Relaxed structures: Sr3Ag2Zn2P4

In Sr3Ag2Zn2P4, every P atom was replaced by As or Sb. Each began in the structure of Sr3Ag2Zn2P4, and the atoms and the lattice relaxed within its symmetry.

Sr3Ag2Zn2P4 (P-3m1), relaxed in optPBE-vdW (VASP):
{"group": "P-3m1", "cell": {"a": 4.344, "c": 15.399}, "sites": [["Ag", "2d", "1/3", "2/3", 0.1386], ["P", "2d", "1/3", "2/3", 0.397], ["P", "2d", "1/3", "2/3", 0.8628], ["Sr", "1a", 0, 0, 0], ["Sr", "2c", 0, 0, 0.2758], ["Zn", "2d", "1/3", "2/3", 0.5596]]}

Sr3Ag2Zn2As4 (P-3m1), relaxed in PBEsol (VASP):
{"group": "P-3m1", "cell": {"a": 4.387, "c": 15.41}, "sites": [["Ag", "2d", "1/3", "2/3", 0.1391], ["As", "2d", "1/3", "2/3", 0.3957], ["As", "2d", "1/3", "2/3", 0.8642], ["Sr", "1a", 0, 0, 0], ["Sr", "2c", 0, 0, 0.2747], ["Zn", "2d", "1/3", "2/3", 0.5609]]}

Sr3Ag2Zn2As4 (P-3m1), relaxed in optPBE-vdW (VASP):
{"group": "P-3m1", "cell": {"a": 4.494, "c": 15.627}, "sites": [["Ag", "2d", "1/3", "2/3", 0.1381], ["As", "2d", "1/3", "2/3", 0.3945], ["As", "2d", "1/3", "2/3", 0.8644], ["Sr", "1a", 0, 0, 0], ["Sr", "2c", 0, 0, 0.2738], ["Zn", "2d", "1/3", "2/3", 0.561]]}

Sr3Ag2Zn2Sb4 (P-3m1), relaxed in optPBE-vdW (VASP):
{"group": "P-3m1", "cell": {"a": 4.755, "c": 16.272}, "sites": [["Ag", "2d", "1/3", "2/3", 0.1385], ["Sb", "2d", "1/3", "2/3", 0.3929], ["Sb", "2d", "1/3", "2/3", 0.8668], ["Sr", "1a", 0, 0, 0], ["Sr", "2c", 0, 0, 0.2699], ["Zn", "2d", "1/3", "2/3", 0.566]]}

Sr3Ag2Zn2As4 (P-3m1), held on the lattice of Sr3Ag2Zn2P4, relaxed in r2SCAN (VASP):
{"group": "P-3m1", "cell": {"a": 4.289, "c": 15.392}, "sites": [["Ag", "2d", "1/3", "2/3", 0.1385], ["As", "2d", "1/3", "2/3", 0.3956], ["As", "2d", "1/3", "2/3", 0.8642], ["Sr", "1a", 0, 0, 0], ["Sr", "2c", 0, 0, 0.2743], ["Zn", "2d", "1/3", "2/3", 0.5607]]}

Sr3Ag2Zn2As4 (P-3m1), held on the lattice of Sr3Ag2Zn2P4, relaxed in PBEsol (VASP):
{"group": "P-3m1", "cell": {"a": 4.245, "c": 15.219}, "sites": [["Ag", "2d", "1/3", "2/3", 0.1396], ["As", "2d", "1/3", "2/3", 0.3946], ["As", "2d", "1/3", "2/3", 0.8648], ["Sr", "1a", 0, 0, 0], ["Sr", "2c", 0, 0, 0.2746], ["Zn", "2d", "1/3", "2/3", 0.561]]}

Sr3Ag2Zn2As4 (P-3m1), held on the lattice of Sr3Ag2Zn2P4, relaxed in optPBE-vdW (VASP):
{"group": "P-3m1", "cell": {"a": 4.344, "c": 15.399}, "sites": [["Ag", "2d", "1/3", "2/3", 0.1386], ["As", "2d", "1/3", "2/3", 0.3936], ["As", "2d", "1/3", "2/3", 0.8649], ["Sr", "1a", 0, 0, 0], ["Sr", "2c", 0, 0, 0.2737], ["Zn", "2d", "1/3", "2/3", 0.5615]]}
